Relaxed structures: P4/mmm Ba2Nb5O9(001) on Fd-3m C(100)

2 cells of Ba2Nb5O9(001) on 5 of C(100), with [1-10] along [01-3]; the film is strained by −4.5% and −4.5% in the plane and +3.3% along its normal. The learned potential PET-MAD placed the film on the substrate, for up to three pairs of terminations. DFT then relaxed up to 6 Å on each side of the interface, with the rest of the substrate held and the rest of the film rigid, and the same atoms of each slab alone.

The interface (4 Ba, 80 C, 10 H, 10 Nb and 18 O atoms), relaxed in r2SCAN+rVV10:
122
Lattice="2.5165 5.0329 0 -5.0329 2.5165 0 0 0 40.32" pbc="T T F"
H -0.246 1.26 6.592
H -2.762 3.776 6.592
H -0.246 3.776 6.592
H -2.762 6.292 6.592
H -0.246 6.293 6.592
H -1.362 1.256 7.357
H -3.878 3.772 7.357
H -1.362 3.772 7.357
H 1.154 3.772 7.357
H -1.362 6.288 7.357
C -2.368 1.259 7.609
C 0.148 1.259 7.609
C -2.368 3.776 7.609
C 0.148 3.776 7.609
C -2.368 6.292 7.609
C -2.522 2.517 8.444
C -0.005 2.517 8.444
C -2.522 5.034 8.444
C -0.005 5.033 8.444
C 2.511 5.034 8.444
C -3.776 2.517 9.343
C -1.26 2.517 9.343
C 1.256 2.517 9.343
C -1.26 5.033 9.343
C 1.256 5.033 9.343
C -1.258 1.258 10.226
C -3.774 3.774 10.226
C -1.258 3.775 10.226
C 1.259 3.775 10.226
C -1.258 6.291 10.226
C -2.517 1.258 11.114
C 0 1.258 11.114
C -2.517 3.774 11.114
C 0 3.774 11.114
C -2.517 6.291 11.114
C 0 0 12
C -2.517 2.517 12
C 0 2.517 12
C -2.517 5.033 12
C 0 5.033 12
C -3.775 2.517 12.89
C -1.258 2.517 12.89
C 1.258 2.517 12.89
C -1.258 5.033 12.89
C 1.258 5.033 12.89
C -1.258 1.258 13.78
C -3.775 3.775 13.78
C -1.258 3.775 13.78
C 1.258 3.775 13.78
C -1.258 6.291 13.78
C -2.516 1.258 14.669
C 0 1.258 14.669
C -2.517 3.775 14.669
C 0 3.775 14.669
C -2.517 6.291 14.669
C 0 0 15.559
C -2.517 2.517 15.559
C 0 2.517 15.559
C -2.517 5.033 15.559
C 0 5.033 15.559
C -3.775 2.517 16.449
C -1.258 2.517 16.449
C 1.258 2.517 16.449
C -1.258 5.033 16.449
C 1.258 5.033 16.449
C -1.257 1.254 17.327
C -3.774 3.778 17.34
C -1.259 3.783 17.327
C 1.261 3.761 17.346
C -1.271 6.297 17.344
C -0.003 1.224 18.232
C -2.517 1.282 18.192
C -0.002 3.748 18.204
C -2.507 3.815 18.227
C -2.526 6.288 18.283
C -0.014 5.03 19.022
C -0.013 2.44 19.104
C -2.502 2.598 19.059
C -2.509 5.048 19.218
C 2.504 5.008 19.182
C -3.704 2.549 20.011
C -1.251 2.524 20
C 1.183 5.022 20.023
C 1.198 2.468 20.1
C -1.169 5.046 20.051
C -1.766 1.276 20.649
C -0.8 3.766 20.81
C 0.765 3.761 20.814
C -0.725 6.333 20.806
C -3.803 3.704 20.922
Nb -3.758 2.661 22.703
Nb -0.008 3.86 22.822
O 1.955 4.55 23.346
O 0.63 2.065 23.375
O -1.923 3.179 23.359
O -0.598 5.654 23.414
O -2.502 5.115 25.34
O -1.247 1.342 25.358
Nb 0.629 2.015 25.411
Nb -1.934 3.207 25.388
Nb 1.966 4.51 25.354
Nb -0.598 5.686 25.432
Nb -3.763 2.598 27.442
Nb 0.016 3.856 27.438
O 0.649 1.97 27.588
O -1.871 3.218 27.587
O 1.902 4.484 27.574
O -0.619 5.741 27.605
Ba -1.243 1.338 29.566
Ba -2.501 5.113 29.566
O -3.762 2.597 29.7
O 0.012 3.855 29.7
O 0.643 1.967 31.748
Nb -3.76 2.597 31.725
O -1.874 3.227 31.749
Nb 0.015 3.855 31.725
O 1.901 4.485 31.749
O -0.615 5.742 31.748
Ba -1.239 1.341 33.749
Ba -2.497 5.116 33.749
O -3.762 2.593 33.773
O 0.012 3.851 33.773

The strained slab of P4/mmm Ba2Nb5O9(001) alone (4 Ba, 10 Nb and 18 O atoms), relaxed in r2SCAN+rVV10:
32
Lattice="2.5165 5.0329 0 -5.0329 2.5165 0 0 0 24" pbc="T T F"
O 0.805 1.929 6.775
O -1.712 3.188 6.775
O 2.063 4.445 6.775
O -0.454 5.704 6.775
Nb -3.599 2.559 6.864
Nb 0.176 3.817 6.865
Nb 0.805 1.93 8.866
Nb -1.712 3.187 8.865
Nb 2.062 4.445 8.865
Nb -0.454 5.704 8.866
O -1.082 1.3 9.028
O -2.341 5.075 9.028
Nb -3.599 2.558 10.995
Nb 0.175 3.816 10.994
O 0.805 1.929 11.055
O -1.712 3.188 11.055
O 2.063 4.446 11.055
O -0.453 5.704 11.055
Ba -1.082 1.3 13.038
Ba -2.34 5.074 13.038
O -3.601 2.558 13.173
O 0.173 3.816 13.173
O 0.804 1.928 15.221
Nb -3.599 2.558 15.198
O -1.713 3.188 15.222
Nb 0.176 3.816 15.198
O 2.062 4.446 15.222
O -0.454 5.703 15.221
Ba -1.078 1.302 17.222
O -3.602 2.554 17.246
O 0.173 3.813 17.246
Ba -2.336 5.077 17.222

The interface (4 Ba, 80 C, 10 H, 10 Nb and 18 O atoms), relaxed in r2SCAN+rVV10:
122
Lattice="2.5165 5.0329 0 -5.0329 2.5165 0 0 0 40.96" pbc="T T F"
H -0.246 1.26 6.664
H -2.762 3.776 6.664
H -0.246 3.776 6.664
H -2.762 6.292 6.664
H -0.246 6.293 6.664
H -1.362 1.256 7.429
H -3.878 3.772 7.429
H -1.362 3.772 7.429
H 1.154 3.772 7.429
H -1.362 6.288 7.429
C -2.368 1.259 7.681
C 0.148 1.259 7.681
C -2.368 3.776 7.681
C 0.148 3.776 7.681
C -2.368 6.292 7.681
C -2.522 2.517 8.516
C -0.005 2.517 8.516
C -2.522 5.034 8.516
C -0.005 5.033 8.516
C 2.511 5.034 8.516
C -3.776 2.517 9.415
C -1.26 2.517 9.415
C 1.256 2.517 9.415
C -1.26 5.033 9.415
C 1.256 5.033 9.415
C -1.258 1.258 10.299
C -3.774 3.774 10.299
C -1.258 3.775 10.299
C 1.259 3.775 10.299
C -1.258 6.291 10.299
C -2.517 1.258 11.187
C 0 1.258 11.187
C -2.517 3.774 11.187
C 0 3.774 11.187
C -2.517 6.291 11.187
C 0 0 12.072
C -2.517 2.517 12.072
C 0 2.517 12.072
C -2.517 5.033 12.072
C 0 5.033 12.072
C -3.775 2.517 12.962
C -1.258 2.517 12.962
C 1.258 2.517 12.962
C -1.258 5.033 12.962
C 1.258 5.033 12.962
C -1.258 1.258 13.852
C -3.775 3.775 13.852
C -1.258 3.775 13.852
C 1.258 3.775 13.852
C -1.258 6.291 13.852
C -2.516 1.258 14.741
C 0 1.258 14.741
C -2.517 3.775 14.741
C 0 3.775 14.741
C -2.517 6.291 14.741
C 0 0 15.631
C -2.517 2.517 15.631
C 0 2.517 15.631
C -2.517 5.033 15.631
C 0 5.033 15.631
C -3.775 2.517 16.521
C -1.258 2.517 16.521
C 1.258 2.517 16.521
C -1.258 5.033 16.521
C 1.258 5.033 16.521
C -1.259 1.258 17.416
C -3.777 3.777 17.399
C -1.253 3.764 17.417
C 1.253 3.786 17.418
C -1.252 6.289 17.399
C 0 1.299 18.308
C -2.52 3.749 18.269
C -2.511 6.32 18.267
C 0 6.253 18.313
C -0.001 3.772 18.36
C -2.515 5.035 19.068
C 0.016 0.089 19.165
C -2.529 2.431 19.168
C 0.016 2.537 19.281
C -0.015 5.01 19.278
C -3.774 2.517 20.079
C -3.677 5.046 20.094
C -1.354 5.023 20.094
C -1.302 2.472 20.181
C 1.303 5.083 20.178
C -3.268 3.764 20.799
C -1.833 3.758 20.798
C 1.832 3.797 20.795
C -1.767 6.304 20.8
C -1.256 1.26 21.051
Ba 0.552 1.861 23.394
Ba -0.557 5.658 23.387
O -1.881 3.158 23.913
O 1.878 4.363 23.913
Nb -1.891 3.139 25.794
Nb 1.887 4.38 25.795
O -1.26 1.243 25.869
O -3.776 2.502 25.874
O -0.001 3.759 25.902
O -2.518 5.018 25.925
Ba 0.625 1.872 27.921
O -1.891 3.12 27.913
O 1.888 4.399 27.912
Ba -0.628 5.648 27.92
O -1.259 1.243 29.998
O -3.776 2.502 29.998
O -0.002 3.76 29.998
O -2.518 5.018 29.998
Nb -1.888 3.131 30.076
Nb 1.886 4.389 30.076
O 0.629 1.872 32.014
O -0.63 5.647 32.014
Nb -1.256 1.237 32.188
Nb -3.773 2.502 32.188
Nb 0.001 3.76 32.188
Nb -2.514 5.012 32.188
Nb -1.886 3.137 34.194
Nb 1.888 4.395 34.194
O -1.261 1.247 34.301
O -3.776 2.506 34.294
O -0.001 3.764 34.294
O -2.519 5.021 34.301

The strained slab of P4/mmm Ba2Nb5O9(001) alone (4 Ba, 10 Nb and 18 O atoms), relaxed in r2SCAN+rVV10:
32
Lattice="2.5165 5.0329 0 -5.0329 2.5165 0 0 0 24" pbc="T T F"
Ba 0.633 1.876 6.713
Ba -0.625 5.65 6.713
O -1.885 3.132 6.796
O 1.887 4.39 6.796
O -1.254 1.246 8.783
O -3.772 2.501 8.782
Nb -1.885 3.132 8.802
O 0.001 3.764 8.784
Nb 1.889 4.391 8.802
O -2.517 5.019 8.783
O -1.886 3.132 10.836
O 1.889 4.391 10.836
Ba 0.631 1.874 10.972
Ba -0.627 5.649 10.972
O -1.256 1.245 12.947
O -3.773 2.503 12.947
O 0.002 3.762 12.947
O -2.514 5.019 12.947
Nb -1.885 3.132 13.024
Nb 1.89 4.39 13.024
O 0.632 1.874 14.962
O -0.626 5.648 14.962
Nb -1.252 1.238 15.136
Nb -3.77 2.503 15.136
Nb 0.004 3.761 15.136
Nb -2.511 5.013 15.136
Nb -1.883 3.139 17.142
Nb 1.892 4.397 17.142
O -1.258 1.248 17.249
O -3.773 2.507 17.243
O 0.002 3.765 17.243
O -2.516 5.023 17.249
